Relaxed crystal structures

CaIrSn2 (Cmcm), relaxed in r2SCAN:
{"group": "Cmcm", "cell": {"a": 4.325, "b": 10.876, "c": 7.566}, "sites": [["Ca", "4c", 0, 0.0673, 0.25], ["Ir", "4c", 0, 0.7884, 0.25], ["Sn", "8f", 0, 0.3549, 0.0467]]}

CaHgSn6 (Fm-3m), relaxed in r2SCAN:
{"group": "Fm-3m", "cell": {"a": 9.512}, "sites": [["Ca", "4a", 0, 0, 0], ["Hg", "4b", 0.5, 0.5, 0.5], ["Sn", "24d", 0, 0.25, 0.25]]}

CaHgPb6 (Fm-3m), relaxed in r2SCAN:
{"group": "Fm-3m", "cell": {"a": 9.832}, "sites": [["Ca", "4a", 0, 0, 0], ["Hg", "4b", 0.5, 0.5, 0.5], ["Pb", "24d", 0, 0.25, 0.25]]}

CaBiTe2 (R-3m), relaxed in r2SCAN:
{"group": "R-3m", "cell": {"a": 4.784, "c": 20.483}, "sites": [["Ca", "3a", 0, 0, 0], ["Bi", "3b", 0, 0, 0.5], ["Te", "6c", 0, 0, 0.2489]]}

CaBiTe2 (P4/mmm), relaxed in r2SCAN:
{"group": "P4/mmm", "cell": {"a": 4.55, "c": 6.477}, "sites": [["Ca", "1a", 0, 0, 0], ["Bi", "1d", 0.5, 0.5, 0.5], ["Te", "1c", 0.5, 0.5, 0], ["Te", "1b", 0, 0, 0.5]]}

CaCoSi2 (Cmcm), relaxed in PBEsol:
{"group": "Cmcm", "cell": {"a": 4.1, "b": 16.407, "c": 3.874}, "sites": [["Ca", "4c", 0, 0.1072, 0.25], ["Co", "4c", 0, 0.3205, 0.25], ["Si", "4c", 0, 0.4568, 0.25], ["Si", "4c", 0, 0.7512, 0.25]]}

CaCoSi2 (Cmcm), relaxed in r2SCAN:
{"group": "Cmcm", "cell": {"a": 4.151, "b": 16.454, "c": 3.887}, "sites": [["Ca", "4c", 0, 0.107, 0.25], ["Co", "4c", 0, 0.3203, 0.25], ["Si", "4c", 0, 0.457, 0.25], ["Si", "4c", 0, 0.7509, 0.25]]}

SrCaRh2Si4 (Amm2), relaxed in r2SCAN:
{"group": "Amm2", "cell": {"a": 3.982, "b": 4.38, "c": 17.293}, "sites": [["Ca", "2a", 0, 0, 0.104], ["Sr", "2b", 0.5, 0, 0.8942], ["Rh", "2a", 0, 0, 0.3183], ["Rh", "2b", 0.5, 0, 0.6762], ["Si", "2a", 0, 0, 0.4601], ["Si", "2b", 0.5, 0, 0.5397], ["Si", "2a", 0, 0, 0.7494], ["Si", "2b", 0.5, 0, 0.2433]]}

CaRhSi2 (P21/m), relaxed in PBEsol:
{"group": "P2_1/m", "cell": {"a": 4.5, "b": 3.947, "c": 8.151, "beta": 101.42}, "sites": [["Ca", "2e", 0.0771, 0.25, 0.1969], ["Rh", "2e", 0.3826, 0.25, 0.6141], ["Si", "2e", 0.4744, 0.25, 0.9118], ["Si", "2e", 0.838, 0.25, 0.5172]]}

CaPdAlSi (Cmcm), relaxed in PBEsol:
{"group": "Cmcm", "cell": {"a": 4.278, "b": 18.396, "c": 3.856}, "sites": [["Ca", "4c", 0, 0.0974, 0.25], ["Pd", "4c", 0, 0.3332, 0.25], ["Si", "4c", 0, 0.463, 0.25], ["Al", "4c", 0, 0.7544, 0.25]]}

CaCoGe2 (Cmcm), relaxed in PBEsol:
{"group": "Cmcm", "cell": {"a": 4.22, "b": 16.583, "c": 4.071}, "sites": [["Ca", "4c", 0, 0.1081, 0.25], ["Co", "4c", 0, 0.3181, 0.25], ["Ge", "4c", 0, 0.4544, 0.25], ["Ge", "4c", 0, 0.7509, 0.25]]}

CaRhGeSi (Cmcm), relaxed in r2SCAN:
{"group": "Cmcm", "cell": {"a": 4.425, "b": 17.267, "c": 3.988}, "sites": [["Ca", "4c", 0, 0.1031, 0.25], ["Rh", "4c", 0, 0.3252, 0.25], ["Si", "4c", 0, 0.4605, 0.25], ["Ge", "4c", 0, 0.7565, 0.25]]}

CaRhGe2 (Cmcm), relaxed in r2SCAN:
{"group": "Cmcm", "cell": {"a": 4.4, "b": 17.501, "c": 4.114}, "sites": [["Ca", "4c", 0, 0.1063, 0.25], ["Rh", "4c", 0, 0.3213, 0.25], ["Ge", "4c", 0, 0.4585, 0.25], ["Ge", "4c", 0, 0.7543, 0.25]]}
